Mg3BiPAs2 (P-6m2)

The formula and the starting structure were drawn at random, so another structure may well be more stable.

How was it computed?
The geometry is from r2SCAN (VASP, 500 eV cutoff) under symmetry constraints. Values from LDA (GPAW), the machine-learned potential PET-MAD-S 1.6 and PBE (VASP) follow a separate relaxation.

Computing times, on virtual CPUs of a shared server
Method | k-points | One run
r2SCAN (VASP) | 10×10×4 | not given
r2SCAN (GPAW) | 10×10×4 | 11 min on 2 CPUs
LDA (GPAW) | 10×10×4 | 1.9 min on 2 CPUs
PBE (VASP) | 10×10×4 | not given
revTPSS (VASP) | 10×10×4 | not given
PET-MAD-S 1.6 | n/a | under 1 s on 1 CPU
One run is the wall time to compute the 7-atom cell from scratch, at fixed geometry with those k-points, plus any analysis of its bands, orbitals and charges, which differs between methods.

A machine-learned potential finds that this structure, once disturbed, distorts and gains at least 155 meV per atom. The formation energy's elemental references include orthorhombic P.

What does the calculation predict?
Property | r2SCAN | LDA | PET-MAD-S 1.6 | PBE
Formation energy (eV/atom) | −0.262 | −0.159 | −0.243 | −0.189
Volume per atom (Å³) | 29.50 | 28.29 | 29.49 | 30.16

It has no band gap in r2SCAN.

What is known of its stability?
At 0 K, PET-MAD-S 1.6 finds a vibration that is very soft or unstable.

Where are the atoms?
The crystal is hexagonal (P-6m2). Its primitive cell in fractional coordinates:
a, b, c = 4.677, 4.677, 10.901 Å; α, β, γ = 90°, 90°, 120°
Mg 0.6667 0.3333 0.5
Mg 0 0 0.2409
Mg 0 0 0.7591
P 0 0 0
As 0.6667 0.3333 0.2761
As 0.6667 0.3333 0.7239
Bi 0.6667 0.3333 0

Bi has 2 As at 3.01 and 3 P at 2.70 Å.